Relaxed structures: Y2PtSi3

In Y2PtSi3, one Si atom in 12 was replaced by Ge, As or Sb. All runs used one cell of 24 atoms, in which the atoms and the lattice relaxed.

Y2PtSi3 (P6/mmm), relaxed in HISS+SOC:
{"group": "P6/mmm", "cell": {"a": 8.056, "c": 4.104}, "sites": [["Pt", "2d", "1/3", "2/3", 0.5], ["Si", "6m", 0.1659, 0.3318, 0.5], ["Y", "1a", 0, 0, 0], ["Y", "3f", 0, 0.5, 0]]}

Ge substituting for Si in Y2PtSi3 (P6/mmm), 1 in 12, relaxed in HSE06:
24
Lattice="0 0 8.1994 8.1067 0 0 -4.0534 7.0248 0" pbc="T T T"
Si 2.055 1.148 2.05
Si 6.052 1.148 2.05
Ge 0 2.314 2.05
Pt 4.053 2.355 2.05
Pt 0 4.742 2.05
Si 4.053 4.698 2.05
Si -2.042 5.859 2.05
Si 2.042 5.859 2.05
Y 2.03 3.516 4.102
Y 6.077 3.516 4.102
Y 0 7.022 4.108
Y 4.053 7.013 4.111
Si 2.017 1.166 6.15
Si 6.09 1.166 6.15
Si 0 2.331 6.15
Pt 4.053 2.342 6.15
Pt 0 4.68 6.15
Si 4.053 4.69 6.15
Si -2.035 5.858 6.15
Si 2.035 5.858 6.15
Y 2.03 3.516 8.197
Y 6.077 3.516 8.197
Y 0 7.022 8.191
Y 4.053 7.013 8.188

Ge substituting for Si in Y2PtSi3 (P6/mmm), 1 in 12, relaxed in HISS+SOC:
24
Lattice="0 0 8.2067 8.0737 0 0 -4.0369 6.995 0" pbc="T T T"
Si 2.045 1.144 2.052
Si 6.029 1.144 2.052
Ge 0 2.301 2.052
Pt 4.037 2.344 2.052
Pt 0 4.719 2.052
Si 4.037 4.68 2.052
Si -2.033 5.834 2.052
Si 2.033 5.834 2.052
Y 2.022 3.502 4.105
Y 6.052 3.502 4.105
Y 0 6.992 4.111
Y 4.037 6.983 4.114
Si 2.008 1.161 6.155
Si 6.065 1.161 6.155
Si 0 2.32 6.155
Pt 4.037 2.332 6.155
Pt 0 4.66 6.155
Si 4.037 4.671 6.155
Si -2.027 5.833 6.155
Si 2.027 5.833 6.155
Y 2.022 3.502 8.205
Y 6.052 3.502 8.205
Y 0 6.992 8.199
Y 4.037 6.983 8.196

As substituting for Si in Y2PtSi3 (P6/mmm), 1 in 12, relaxed in r2SCAN:
24
Lattice="0 0 8.2575 8.1019 0 0 -4.051 7.0254 0" pbc="T T T"
Si 2.089 1.137 2.064
Si 6.013 1.137 2.064
As 0 2.295 2.064
Pt 4.051 2.37 2.064
Pt 0 4.747 2.064
Si 4.051 4.71 2.064
Si -2.049 5.856 2.064
Si 2.049 5.856 2.064
Y 2.038 3.523 4.143
Y 6.064 3.523 4.143
Y 4.051 7.013 4.146
Y 0 7.017 4.155
Si 2.015 1.166 6.193
Si 6.087 1.166 6.193
Si 0 2.332 6.193
Pt 4.051 2.342 6.193
Pt 0 4.677 6.193
Si 4.051 4.692 6.193
Si -2.035 5.86 6.193
Si 2.035 5.86 6.193
Y 2.038 3.523 8.243
Y 6.064 3.523 8.243
Y 0 7.017 8.231
Y 4.051 7.013 8.24

As substituting for Si in Y2PtSi3 (P6/mmm), 1 in 12, relaxed in PBEsol:
24
Lattice="0 0 8.0845 8.0816 0 0 -4.0408 7.0089 0" pbc="T T T"
Si 2.082 1.135 2.021
Si 6 1.135 2.021
As 0 2.295 2.021
Pt 4.041 2.364 2.021
Pt 0 4.729 2.021
Si 4.041 4.697 2.021
Si -2.042 5.843 2.021
Si 2.042 5.843 2.021
Y 2.032 3.514 4.054
Y 6.05 3.514 4.054
Y 0 7.001 4.065
Y 4.041 7 4.053
Si 2.01 1.164 6.063
Si 6.071 1.164 6.063
Si 0 2.327 6.063
Pt 4.041 2.336 6.063
Pt 0 4.666 6.063
Si 4.041 4.68 6.063
Si -2.03 5.846 6.063
Si 2.03 5.846 6.063
Y 2.032 3.514 8.073
Y 6.05 3.514 8.073
Y 0 7.001 8.062
Y 4.041 7 8.074

As substituting for Si in Y2PtSi3 (P6/mmm), 1 in 12, relaxed in r2SCAN+SOC:
24
Lattice="0 0 8.2592 8.0975 0 0 -4.0487 7.02 0" pbc="T T T"
Si 2.09 1.137 2.065
Si 6.008 1.137 2.065
As 0 2.294 2.065
Pt 4.049 2.368 2.065
Pt 0 4.741 2.065
Si 4.049 4.706 2.065
Si -2.046 5.851 2.065
Si 2.046 5.851 2.065
Y 2.037 3.52 4.144
Y 6.06 3.52 4.144
Y 4.049 7.007 4.147
Y 0 7.012 4.156
Si 2.015 1.166 6.194
Si 6.083 1.166 6.194
Si 0 2.331 6.194
Pt 4.049 2.34 6.194
Pt 0 4.674 6.194
Si 4.049 4.687 6.194
Si -2.033 5.855 6.194
Si 2.033 5.855 6.194
Y 2.037 3.52 8.245
Y 6.06 3.52 8.245
Y 0 7.012 8.233
Y 4.049 7.007 8.242

As substituting for Si in Y2PtSi3 (P6/mmm), 1 in 12, relaxed in HSE06:
24
Lattice="0 0 8.2329 8.0883 0 0 -4.0441 7.0118 0" pbc="T T T"
Si 2.084 1.137 2.058
Si 6.004 1.137 2.058
As 0 2.288 2.058
Pt 4.044 2.366 2.058
Pt 0 4.732 2.058
Si 4.044 4.703 2.058
Si -2.045 5.845 2.058
Si 2.045 5.845 2.058
Y 2.035 3.516 4.131
Y 6.054 3.516 4.131
Y 0 7.004 4.143
Y 4.044 7 4.134
Si 2.011 1.164 6.175
Si 6.078 1.164 6.175
Si 0 2.326 6.175
Pt 4.044 2.337 6.175
Pt 0 4.668 6.175
Si 4.044 4.684 6.175
Si -2.033 5.85 6.175
Si 2.033 5.85 6.175
Y 2.035 3.516 8.218
Y 6.054 3.516 8.218
Y 0 7.004 8.206
Y 4.044 7 8.216

As substituting for Si in Y2PtSi3 (P6/mmm), 1 in 12, relaxed in HISS+SOC:
24
Lattice="0 0 8.2446 8.0537 0 0 -4.0269 6.9807 0" pbc="T T T"
Si 2.073 1.133 2.061
Si 5.981 1.133 2.061
As 0 2.275 2.061
Pt 4.027 2.353 2.061
Pt 0 4.708 2.061
Si 4.027 4.683 2.061
Si -2.037 5.819 2.061
Si 2.037 5.819 2.061
Y 2.027 3.501 4.138
Y 6.027 3.501 4.138
Y 0 6.974 4.15
Y 4.027 6.967 4.143
Si 2.002 1.158 6.183
Si 6.052 1.158 6.183
Si 0 2.315 6.183
Pt 4.027 2.327 6.183
Pt 0 4.647 6.183
Si 4.027 4.664 6.183
Si -2.024 5.824 6.183
Si 2.024 5.824 6.183
Y 2.027 3.501 8.229
Y 6.027 3.501 8.229
Y 0 6.974 8.217
Y 4.027 6.967 8.224

Sb substituting for Si in Y2PtSi3 (P6/mmm), 1 in 12, relaxed in r2SCAN:
24
Lattice="0 0 8.2872 8.1756 0 0 -4.0878 7.0776 0" pbc="T T T"
Si 2.193 1.103 2.072
Si 5.982 1.103 2.072
Sb 0 2.326 2.072
Pt 4.088 2.414 2.072
Si 4.088 4.75 2.072
Pt 0 4.877 2.072
Si -2.076 5.896 2.072
Si 2.076 5.896 2.072
Y 2.093 3.568 4.179
Y 6.083 3.568 4.179
Y 4.088 7.025 4.193
Y 0 7.058 4.188
Si 2.03 1.177 6.215
Si 6.146 1.177 6.215
Si 0 2.35 6.215
Pt 4.088 2.351 6.215
Pt 0 4.706 6.215
Si 4.088 4.722 6.215
Si -2.048 5.901 6.215
Si 2.048 5.901 6.215
Y 4.088 7.025 8.237
Y 0 7.058 8.243
Y 2.093 3.568 8.252
Y 6.083 3.568 8.252

Sb substituting for Si in Y2PtSi3 (P6/mmm), 1 in 12, relaxed in PBEsol:
24
Lattice="0 0 8.1088 8.1538 0 0 -4.0769 7.0614 0" pbc="T T T"
Si 2.187 1.101 2.027
Si 5.967 1.101 2.027
Sb 0 2.321 2.027
Pt 4.077 2.409 2.027
Si 4.077 4.736 2.027
Pt 0 4.862 2.027
Si -2.072 5.881 2.027
Si 2.072 5.881 2.027
Y 2.087 3.562 4.086
Y 6.067 3.562 4.086
Y 0 7.042 4.096
Y 4.077 7.01 4.096
Si 2.025 1.175 6.082
Si 6.129 1.175 6.082
Si 0 2.345 6.082
Pt 4.077 2.346 6.082
Pt 0 4.694 6.082
Si 4.077 4.71 6.082
Si -2.042 5.887 6.082
Si 2.042 5.887 6.082
Y 2.087 3.562 8.077
Y 6.067 3.562 8.077
Y 0 7.042 8.067
Y 4.077 7.01 8.067

Sb substituting for Si in Y2PtSi3 (P6/mmm), 1 in 12, relaxed in r2SCAN+SOC:
24
Lattice="0 0 8.2859 8.1708 0 0 -4.0854 7.0726 0" pbc="T T T"
Si 2.194 1.104 2.071
Si 5.977 1.104 2.071
Sb 0 2.323 2.071
Pt 4.085 2.414 2.071
Si 4.085 4.747 2.071
Pt 0 4.871 2.071
Si -2.072 5.891 2.071
Si 2.072 5.891 2.071
Y 2.092 3.565 4.178
Y 6.079 3.565 4.178
Y 4.085 7.02 4.193
Y 0 7.053 4.187
Si 2.03 1.177 6.214
Si 6.141 1.177 6.214
Si 0 2.349 6.214
Pt 4.085 2.35 6.214
Pt 0 4.702 6.214
Si 4.085 4.718 6.214
Si -2.046 5.896 6.214
Si 2.046 5.896 6.214
Y 4.085 7.02 8.236
Y 0 7.053 8.242
Y 2.092 3.565 8.251
Y 6.079 3.565 8.251

Sb substituting for Si in Y2PtSi3 (P6/mmm), 1 in 12, relaxed in HSE06:
24
Lattice="0 0 8.2572 8.1613 0 0 -4.0806 7.0645 0" pbc="T T T"
Si 2.186 1.103 2.064
Si 5.975 1.103 2.064
Sb 0 2.319 2.064
Pt 4.081 2.409 2.064
Si 4.081 4.743 2.064
Pt 0 4.862 2.064
Si -2.072 5.885 2.064
Si 2.072 5.885 2.064
Y 2.088 3.56 4.163
Y 6.074 3.56 4.163
Y 0 7.047 4.173
Y 4.081 7.013 4.176
Si 2.025 1.174 6.193
Si 6.136 1.174 6.193
Si 0 2.344 6.193
Pt 4.081 2.346 6.193
Pt 0 4.697 6.193
Si 4.081 4.715 6.193
Si -2.045 5.891 6.193
Si 2.045 5.891 6.193
Y 2.088 3.56 8.223
Y 6.074 3.56 8.223
Y 0 7.047 8.212
Y 4.081 7.013 8.21

Sb substituting for Si in Y2PtSi3 (P6/mmm), 1 in 12, relaxed in HISS+SOC:
24
Lattice="0 0 8.267 8.1253 0 0 -4.0626 7.0344 0" pbc="T T T"
Si 2.173 1.099 2.067
Si 5.952 1.099 2.067
Sb 0 2.307 2.067
Pt 4.063 2.395 2.067
Si 4.063 4.723 2.067
Pt 0 4.838 2.067
Si -2.062 5.861 2.067
Si 2.062 5.861 2.067
Y 2.078 3.545 4.168
Y 6.048 3.545 4.168
Y 0 7.018 4.179
Y 4.063 6.983 4.183
Si 2.016 1.169 6.2
Si 6.109 1.169 6.2
Si 0 2.333 6.2
Pt 4.063 2.338 6.2
Pt 0 4.676 6.2
Si 4.063 4.696 6.2
Si -2.037 5.867 6.2
Si 2.037 5.867 6.2
Y 2.078 3.545 8.232
Y 6.048 3.545 8.232
Y 0 7.018 8.222
Y 4.063 6.983 8.218
